Relaxed structures: Fm-3m TaN(100) on I4/mcm TlInTe2(211)

8 cells of TaN(100) on 1 of TlInTe2(211), with [01-3] along [1-1-1]; the film is strained by +1.4% and −0.1% in the plane and +0.0% along its normal. The learned potential PET-MAD placed the film on the substrate, for up to three pairs of terminations. DFT then relaxed up to 6 Å on each side of the interface, with the rest of the substrate held and the rest of the film rigid, and the same atoms of each slab alone.

The interface (14 In, 48 N, 48 Ta, 28 Te and 14 Tl atoms), relaxed in r2SCAN+rVV10:
152
Lattice="7.0347 0 0 -1.4614 11.0895 0 0 0 50.4" pbc="T T F"
Tl 5.198 10.314 7.597
Te 2.872 4.448 7.66
Te -0.212 7.423 8.049
Te 1.487 10.788 8.079
In 5.488 5.115 8.261
Te 6.633 2.616 8.821
In 3.845 2.193 9.016
Tl 2.979 7.824 9.12
Tl 1.361 5.106 10.72
In 0.607 10.7 10.768
Te 4.842 10.346 11.008
Te 4.842 5.615 11.445
Te 2.986 2.089 11.724
Te 1.533 8.445 12.192
Tl 6.502 2.538 12.427
In 5.772 8.083 12.427
In 3.914 5.481 14.114
Tl 3.183 11.026 14.114
Te 1.118 5.119 14.35
Te 1.127 0.394 14.82
Te 4.843 7.967 15.097
Te 4.852 3.242 15.567
In 2.056 2.879 15.802
Tl 1.325 8.424 15.802
In 0.198 0.278 17.49
Tl -0.532 5.822 17.49
Te 2.975 11.005 17.725
Te 2.985 6.28 18.195
Te 1.127 2.763 18.472
Te -0.325 9.128 18.942
Tl 4.644 3.221 19.177
In 3.914 8.765 19.177
Tl 2.787 0.619 20.865
In 2.056 6.163 20.865
Te -0.74 5.801 21.1
Te 6.304 1.076 21.57
Te 2.985 8.649 21.847
Te 2.994 3.924 22.317
In 0.198 3.562 22.553
Tl -0.532 9.106 22.553
In 5.375 0.96 24.24
Tl 4.644 6.505 24.24
Te 2.568 0.605 24.534
Te 1.167 6.958 24.956
Te 6.355 3.404 25.259
Te 4.822 9.778 25.66
Tl 2.849 3.78 25.891
In 2.017 9.442 25.929
Te 4.511 6.426 27.609
In 0.246 6.647 27.622
Tl 0.858 1.213 27.845
Te 4.07 1.339 28.677
Te 0.996 9.172 28.672
Tl 4.394 9.53 28.848
Te 1.44 4.474 28.938
In 5.16 4.009 29.034
N 1.555 0.506 31.299
N 4.313 6.07 31.39
N 1.369 7.411 31.545
N 5.625 8.873 31.542
Ta 3.529 1.234 31.646
N 2.904 3.336 31.566
N 5.715 1.895 31.672
Ta 2.267 5.428 31.719
Ta 0.81 9.547 31.735
N 2.959 10.242 31.672
Ta 0.858 2.522 31.811
Ta 5.006 4.051 31.827
N 0.116 4.707 31.841
Ta -0.756 6.819 31.845
Ta 3.515 8.028 31.815
Ta 5.144 10.988 31.778
Ta 1.497 0.517 33.674
Ta 4.232 6.07 33.729
Ta 5.718 2.055 33.834
Ta 2.937 3.233 33.762
Ta 1.505 7.555 33.781
Ta 5.725 8.819 33.764
Ta 2.706 10.141 33.784
N 3.657 1.175 33.945
Ta -0.079 4.544 33.898
N 2.137 5.35 33.919
N 4.927 10.923 33.893
N 0.853 2.588 33.99
N -0.593 6.72 33.97
N 3.658 8.184 33.992
N 0.656 9.557 34.048
N 4.871 4.049 34.11
N 1.553 0.539 35.897
N 4.348 6.107 35.943
N 5.752 1.916 36.021
N 2.961 3.302 36.008
N 0.169 4.687 36.047
N 1.517 7.475 35.995
N 5.755 8.854 35.992
N 2.951 10.231 35.984
Ta 3.66 1.199 36.24
Ta -0.585 6.767 36.25
Ta 5.061 10.94 36.25
Ta 0.865 2.589 36.256
Ta 5.071 4.046 36.26
Ta 2.272 5.407 36.25
Ta 3.647 8.159 36.253
Ta 0.829 9.594 36.262
Ta 1.207 0.442 38.238
Ta 5.421 1.828 38.238
Ta 2.601 3.214 38.238
Ta -0.22 4.6 38.238
Ta 3.994 5.986 38.238
Ta 1.173 7.373 38.238
Ta 5.387 8.759 38.238
Ta 2.567 10.145 38.238
N 3.306 1.135 38.432
N 0.485 2.521 38.432
N 4.699 3.908 38.432
N 1.878 5.294 38.432
N 6.092 6.68 38.432
N 3.272 8.066 38.432
N 0.451 9.452 38.432
N 4.665 10.838 38.432
N 1.296 0.422 40.439
N 5.51 1.809 40.439
N 2.689 3.195 40.439
N -0.131 4.581 40.439
N 4.082 5.967 40.439
N 1.262 7.354 40.439
N 5.476 8.74 40.439
N 2.655 10.126 40.439
Ta 3.399 1.116 40.685
Ta 0.578 2.502 40.685
Ta 4.792 3.888 40.685
Ta 1.972 5.274 40.685
Ta -0.849 6.66 40.685
Ta 3.365 8.047 40.685
Ta 0.544 9.433 40.685
Ta 4.758 10.819 40.685
Ta 1.165 0.431 42.604
Ta 5.379 1.817 42.604
Ta 2.558 3.203 42.604
Ta -0.262 4.589 42.604
Ta 3.952 5.975 42.604
Ta 1.131 7.362 42.604
Ta 5.345 8.748 42.604
Ta 2.524 10.134 42.604
N 3.277 1.124 42.96
N 0.457 2.51 42.96
N 4.671 3.896 42.96
N 1.85 5.282 42.96
N 6.064 6.669 42.96
N 3.243 8.055 42.96
N 0.423 9.441 42.96
N 4.637 10.827 42.96

The slab of I4/mcm TlInTe2(211) alone (14 In, 28 Te and 14 Tl atoms), relaxed in r2SCAN+rVV10:
56
Lattice="7.0347 0 0 -1.4614 11.0895 0 0 0 34.56" pbc="T T F"
Tl 5.198 10.314 6.548
Te 2.872 4.448 6.611
Te -0.212 7.423 7
Te 1.487 10.788 7.03
In 5.488 5.115 7.212
Te 6.633 2.616 7.771
In 3.845 2.193 7.967
Tl 2.979 7.824 8.071
Tl 1.361 5.106 9.671
In 0.607 10.7 9.718
Te 4.842 10.346 9.959
Te 4.842 5.615 10.396
Te 2.986 2.089 10.675
Te 1.533 8.445 11.142
Tl 6.502 2.538 11.378
In 5.772 8.083 11.378
In 3.914 5.481 13.065
Tl 3.183 11.026 13.065
Te 1.118 5.119 13.3
Te 1.127 0.394 13.771
Te 4.843 7.967 14.048
Te 4.852 3.242 14.518
In 2.056 2.879 14.753
Tl 1.325 8.424 14.753
In 0.198 0.278 16.441
Tl -0.532 5.822 16.441
Te 2.975 11.005 16.676
Te 2.985 6.28 17.146
Te 1.127 2.763 17.423
Te -0.325 9.128 17.893
Tl 4.644 3.221 18.128
In 3.914 8.765 18.128
Tl 2.787 0.619 19.816
In 2.056 6.163 19.816
Te -0.74 5.801 20.051
Te 6.304 1.076 20.521
Te 2.985 8.649 20.798
Te 2.994 3.924 21.268
In 0.198 3.562 21.503
Tl -0.532 9.106 21.503
In 5.375 0.96 23.191
Tl 4.644 6.505 23.191
Te 2.586 0.597 23.407
Te 1.136 6.957 23.895
Te 6.313 3.423 24.17
Te 4.838 9.788 24.622
Tl 2.761 3.911 24.913
In 2.037 9.444 24.859
Tl 1.08 1.245 26.52
In 0.281 6.855 26.605
Te 4.522 6.445 26.786
In 5.633 3.963 27.42
Te 4.362 1.622 27.507
Te 1.16 9.358 27.545
Te 1.22 4.599 27.998
Tl 4.472 9.778 28.012

The strained slab of Fm-3m TaN(100) alone (48 N and 48 Ta atoms), relaxed in r2SCAN+rVV10:
96
Lattice="7.0347 0 0 -1.4614 11.0895 0 0 0 25.6" pbc="T T F"
N 1.713 0.074 7.052
N 5.926 1.459 7.065
N 3.111 2.846 7.056
N 0.287 4.231 7.058
N 4.5 5.618 7.051
N 1.678 7.003 7.06
N 5.893 8.392 7.051
N 3.071 9.773 7.058
Ta 3.825 0.768 7.454
Ta 1.019 2.159 7.454
Ta 5.227 3.55 7.453
Ta 2.407 4.929 7.453
Ta -0.423 6.318 7.454
Ta 3.802 7.699 7.452
Ta 0.972 9.088 7.452
Ta 5.194 10.473 7.452
Ta 1.559 0.094 9.383
Ta 5.77 1.475 9.386
Ta 2.949 2.859 9.384
Ta 0.133 4.251 9.387
Ta 4.348 5.635 9.385
Ta 1.53 7.017 9.386
Ta 5.74 8.409 9.384
Ta 2.921 9.796 9.385
N 3.662 0.785 9.607
N 0.837 2.171 9.604
N 5.055 3.557 9.602
N 2.24 4.941 9.604
N -0.583 6.335 9.605
N 3.632 7.716 9.601
N 0.811 9.104 9.601
N 5.025 10.49 9.602
N 1.677 0.06 11.565
N 5.891 1.446 11.567
N 3.07 2.831 11.565
N 0.249 4.219 11.568
N 4.465 5.606 11.566
N 1.646 6.992 11.567
N 5.859 8.379 11.564
N 3.038 9.762 11.566
Ta 3.806 0.755 11.859
Ta 0.985 2.145 11.858
Ta 5.196 3.53 11.857
Ta 2.379 4.917 11.858
Ta -0.441 6.305 11.859
Ta 3.773 7.689 11.858
Ta 0.951 9.078 11.856
Ta 5.166 10.461 11.86
Ta 1.296 0.143 13.827
Ta 5.511 1.529 13.827
Ta 2.69 2.916 13.827
Ta -0.131 4.302 13.827
Ta 4.083 5.688 13.827
Ta 1.262 7.074 13.827
Ta 5.476 8.46 13.827
Ta 2.656 9.847 13.827
N 3.395 0.837 14.022
N 0.574 2.223 14.022
N 4.788 3.609 14.022
N 1.967 4.995 14.022
N 6.181 6.381 14.022
N 3.361 7.768 14.022
N 0.54 9.154 14.022
N 4.754 10.54 14.022
N 1.385 0.124 16.029
N 5.599 1.51 16.029
N 2.778 2.896 16.029
N -0.042 4.283 16.029
N 4.172 5.669 16.029
N 1.351 7.055 16.029
N 5.565 8.441 16.029
N 2.744 9.827 16.029
Ta 3.488 0.817 16.274
Ta 0.667 2.203 16.274
Ta 4.881 3.59 16.274
Ta 2.061 4.976 16.274
Ta -0.76 6.362 16.274
Ta 3.454 7.748 16.274
Ta 0.633 9.134 16.274
Ta 4.847 10.521 16.274
Ta 1.254 0.132 18.193
Ta 5.468 1.518 18.193
Ta 2.647 2.905 18.193
Ta -0.173 4.291 18.193
Ta 4.041 5.677 18.193
Ta 1.22 7.063 18.193
Ta 5.434 8.449 18.193
Ta 2.613 9.835 18.193
N 3.366 0.825 18.55
N 0.546 2.211 18.55
N 4.76 3.598 18.55
N 1.939 4.984 18.55
N 6.153 6.37 18.55
N 3.332 7.756 18.55
N 0.512 9.142 18.55
N 4.726 10.528 18.55
